Relaxed structures: Fm-3m NiSi2(111) on Cmc21 MoP2(111)

8 cells of NiSi2(111) on 3 of MoP2(111), with [10-1] along [11-2]; the film is strained by +1.7% and +0.1% in the plane and −0.4% along its normal. The learned potential PET-MAD placed the film on the substrate, for up to three pairs of terminations. DFT then relaxed up to 6 Å on each side of the interface, with the rest of the substrate held and the rest of the film rigid, and the same atoms of each slab alone.

The interface (30 Mo, 32 Ni, 60 P and 64 Si atoms), relaxed in r2SCAN+rVV10:
186
Lattice="-4.9529 5.8416 0 -12.4769 -5.8416 0 0 0 38.4" pbc="T T F"
P -14.415 1.026 7.121
P -8.606 1.026 7.121
P -2.796 1.026 7.121
Mo -15.159 -2.578 7.678
Mo -9.349 -2.578 7.678
Mo -8.492 3.263 7.678
P -13.057 -1.359 7.957
P -7.247 -1.359 7.957
P -15.936 -0.278 8.017
P -10.126 -0.277 8.017
P -4.316 -0.278 8.017
P -6.39 4.483 7.957
Mo -13.19 -4.933 8.361
P -11.639 -2.984 8.399
Mo -12.333 0.909 8.361
Mo -6.523 0.909 8.361
P -10.782 2.858 8.399
P -4.972 2.858 8.399
P -14.535 -3.339 9.739
P -8.725 -3.339 9.739
P -7.868 2.503 9.739
Mo -14.35 -0.883 10.068
Mo -8.54 -0.883 10.068
Mo -2.73 -0.883 10.068
P -12.155 0.139 10.597
P -6.345 0.139 10.597
P -0.535 0.139 10.597
P -10.147 -4.51 10.855
Mo -12.334 -3.311 10.87
P -9.29 1.331 10.855
P -3.48 1.331 10.855
Mo -11.477 2.531 10.87
Mo -5.667 2.531 10.87
P -10.745 -1.422 11.075
P -4.935 -1.422 11.075
P -4.078 4.42 11.075
P -13.65 -1.753 12.269
P -7.841 -1.753 12.269
P -6.984 4.088 12.269
Mo -13.482 0.7 12.639
Mo -7.672 0.7 12.639
Mo -1.862 0.7 12.639
P -12.16 -4.103 13.207
P -11.303 1.738 13.207
P -5.493 1.738 13.207
P -9.254 -2.889 13.427
P -8.397 2.952 13.427
P -2.587 2.952 13.427
Mo -11.471 -1.726 13.452
Mo -5.662 -1.726 13.452
Mo -4.805 4.115 13.452
P -15.699 0.187 13.684
P -9.89 0.187 13.684
P -4.08 0.187 13.684
P -12.795 -0.169 14.849
P -6.99 -0.164 14.837
P -1.195 -0.173 14.857
Mo -13.492 -3.569 15.225
Mo -7.674 -3.589 15.247
Mo -6.824 2.272 15.247
P -11.335 -2.518 15.789
P -5.496 -2.543 15.77
P -4.651 3.314 15.814
P -14.221 -1.297 16.006
P -8.381 -1.338 15.998
Mo -4.831 -0.166 16.041
Mo -16.45 -0.145 16.032
P -7.563 4.53 16.027
Mo -10.626 -0.165 16.055
P -9.914 -4.088 16.243
P -3.218 1.747 16.261
P -9.039 1.759 16.289
P -12.803 -4.339 17.488
P -6.132 1.457 17.512
P -11.891 1.373 17.626
Mo -12.692 -1.959 17.755
Mo -6.809 -2.034 17.781
Mo -5.989 3.896 17.825
P -16.299 -0.893 18.337
P -10.498 -1.016 18.41
P -4.681 -0.885 18.364
P -7.604 0.175 18.479
Mo -4.006 1.419 18.538
Mo -10.625 -4.394 18.562
P -8.982 -2.573 18.575
P -1.734 0.324 18.637
Mo -9.698 1.333 18.579
P -14.88 -2.497 18.77
P -13.461 0.231 18.794
P -8.196 3.428 18.973
Si -12.449 -4.816 20.407
Si -5.773 3.348 20.363
Si -8.707 -3.803 20.567
Si -11.052 -0.923 20.629
Si -7.284 -0.158 20.678
Si -3.472 0.474 20.747
Si -9.854 2.663 20.655
Si -14.777 -1.774 20.872
Ni -13.117 -0.151 21.244
Ni -10.729 -3.176 21.341
Ni -6.953 -2.392 21.341
Ni -8.08 4.057 21.264
Ni -9.396 0.534 21.429
Ni -5.585 1.232 21.383
Ni -4.357 4.813 21.522
Ni -1.835 1.903 21.621
Si -9.036 -1.674 22.021
Si -5.213 -0.977 22.005
Si -12.724 -2.414 22.08
Si -1.471 -0.326 22.059
Si -15.253 0.509 22.079
Si -11.493 1.269 22.076
Si -7.665 1.952 22.068
Si -3.957 2.646 22.146
Si -10.663 -3.173 23.634
Si -6.923 -2.43 23.638
Si -13.136 -0.221 23.599
Si -8.098 4.107 23.598
Si -9.396 0.506 23.684
Si -5.636 1.219 23.658
Si -4.382 4.848 23.74
Si -1.889 1.941 23.806
Ni -12.713 -2.388 24.442
Ni -9.001 -1.696 24.393
Ni -5.238 -0.987 24.377
Ni -1.528 -0.273 24.448
Ni -15.191 0.501 24.442
Ni -11.489 1.234 24.427
Ni -7.718 1.944 24.431
Ni -3.987 2.665 24.486
Si -12.329 -4.611 25.178
Si -8.604 -3.869 25.185
Si -14.802 -1.682 25.196
Si -11.068 -0.937 25.18
Si -7.323 -0.242 25.163
Si -3.6 0.475 25.186
Si -9.808 2.689 25.171
Si -6.074 3.407 25.193
Si -12.743 -2.411 26.759
Si -9.004 -1.681 26.759
Si -5.266 -0.951 26.759
Si -1.528 -0.221 26.759
Si -15.219 0.509 26.759
Si -11.481 1.24 26.759
Si -7.743 1.97 26.759
Si -4.004 2.7 26.759
Ni -12.345 -4.596 27.496
Ni -8.606 -3.865 27.496
Ni -14.821 -1.675 27.496
Ni -11.083 -0.945 27.496
Ni -7.345 -0.214 27.496
Ni -3.606 0.516 27.496
Ni -9.821 2.706 27.496
Ni -6.083 3.437 27.496
Si -10.685 -3.128 28.279
Si -6.946 -2.398 28.279
Si -13.161 -0.208 28.279
Si -9.423 0.523 28.279
Si -5.685 1.253 28.279
Si -1.946 1.983 28.279
Si -8.161 4.174 28.279
Si -4.423 4.904 28.279
Si -12.338 -4.605 29.859
Si -8.6 -3.874 29.859
Si -14.815 -1.684 29.859
Si -11.076 -0.954 29.859
Si -7.338 -0.223 29.859
Si -3.6 0.507 29.859
Si -9.814 2.697 29.859
Si -6.076 3.427 29.859
Ni -10.679 -3.138 30.563
Ni -6.941 -2.407 30.563
Ni -13.155 -0.217 30.563
Ni -9.417 0.513 30.563
Ni -5.679 1.244 30.563
Ni -1.94 1.974 30.563
Ni -8.155 4.165 30.563
Ni -4.417 4.895 30.563
Si -12.758 -2.4 31.313
Si -9.02 -1.67 31.313
Si -5.282 -0.939 31.313
Si -1.543 -0.209 31.313
Si -15.235 0.521 31.313
Si -11.496 1.251 31.313
Si -7.758 1.981 31.313
Si -4.02 2.712 31.313

The strained slab of Fm-3m NiSi2(111) alone (32 Ni and 64 Si atoms), relaxed in r2SCAN+rVV10:
96
Lattice="-4.9529 5.8416 0 -12.4769 -5.8416 0 0 0 24" pbc="T T F"
Si -12.3 -4.669 6.699
Si -8.561 -3.939 6.699
Si -14.776 -1.748 6.699
Si -11.038 -1.018 6.699
Si -7.299 -0.288 6.699
Si -3.561 0.442 6.699
Si -9.776 2.633 6.699
Si -6.037 3.363 6.699
Ni -10.634 -3.204 7.402
Ni -6.896 -2.474 7.402
Ni -13.11 -0.283 7.402
Ni -9.372 0.447 7.402
Ni -5.634 1.177 7.402
Ni -1.895 1.908 7.402
Ni -8.11 4.098 7.402
Ni -4.372 4.828 7.402
Si -12.713 -2.469 8.085
Si -8.975 -1.739 8.085
Si -5.237 -1.008 8.085
Si -1.498 -0.278 8.085
Si -15.19 0.452 8.085
Si -11.452 1.182 8.085
Si -7.713 1.912 8.085
Si -3.975 2.643 8.085
Si -10.633 -3.195 9.678
Si -6.894 -2.465 9.678
Si -13.109 -0.274 9.678
Si -9.371 0.456 9.678
Si -5.632 1.187 9.678
Si -1.894 1.917 9.678
Si -8.109 4.107 9.678
Si -4.371 4.838 9.678
Ni -12.714 -2.458 10.45
Ni -8.975 -1.727 10.45
Ni -5.237 -0.997 10.45
Ni -1.499 -0.267 10.45
Ni -15.19 0.463 10.45
Ni -11.452 1.193 10.45
Ni -7.714 1.924 10.45
Ni -3.975 2.654 10.45
Si -12.318 -4.64 11.213
Si -8.58 -3.91 11.213
Si -14.795 -1.719 11.213
Si -11.056 -0.989 11.213
Si -7.318 -0.259 11.213
Si -3.58 0.472 11.213
Si -9.794 2.662 11.213
Si -6.056 3.392 11.213
Si -12.727 -2.444 12.785
Si -8.989 -1.714 12.785
Si -5.251 -0.984 12.785
Si -1.512 -0.254 12.785
Si -15.204 0.477 12.785
Si -11.466 1.207 12.785
Si -7.727 1.937 12.785
Si -3.989 2.667 12.785
Ni -12.329 -4.628 13.522
Ni -8.591 -3.898 13.522
Ni -14.806 -1.708 13.522
Ni -11.068 -0.977 13.522
Ni -7.329 -0.247 13.522
Ni -3.591 0.483 13.522
Ni -9.806 2.674 13.522
Ni -6.067 3.404 13.522
Si -10.669 -3.161 14.304
Si -6.931 -2.431 14.304
Si -13.146 -0.24 14.304
Si -9.408 0.49 14.304
Si -5.669 1.22 14.304
Si -1.931 1.95 14.304
Si -8.146 4.141 14.304
Si -4.407 4.871 14.304
Si -12.323 -4.638 15.885
Si -8.584 -3.907 15.885
Si -14.799 -1.717 15.885
Si -11.061 -0.986 15.885
Si -7.322 -0.256 15.885
Si -3.584 0.474 15.885
Si -9.799 2.664 15.885
Si -6.061 3.395 15.885
Ni -10.663 -3.17 16.589
Ni -6.925 -2.44 16.589
Ni -13.14 -0.249 16.589
Ni -9.402 0.481 16.589
Ni -5.663 1.211 16.589
Ni -1.925 1.941 16.589
Ni -8.14 4.132 16.589
Ni -4.401 4.862 16.589
Si -12.743 -2.433 17.339
Si -9.004 -1.702 17.339
Si -5.266 -0.972 17.339
Si -1.528 -0.242 17.339
Si -15.219 0.488 17.339
Si -11.481 1.218 17.339
Si -7.743 1.948 17.339
Si -4.004 2.679 17.339
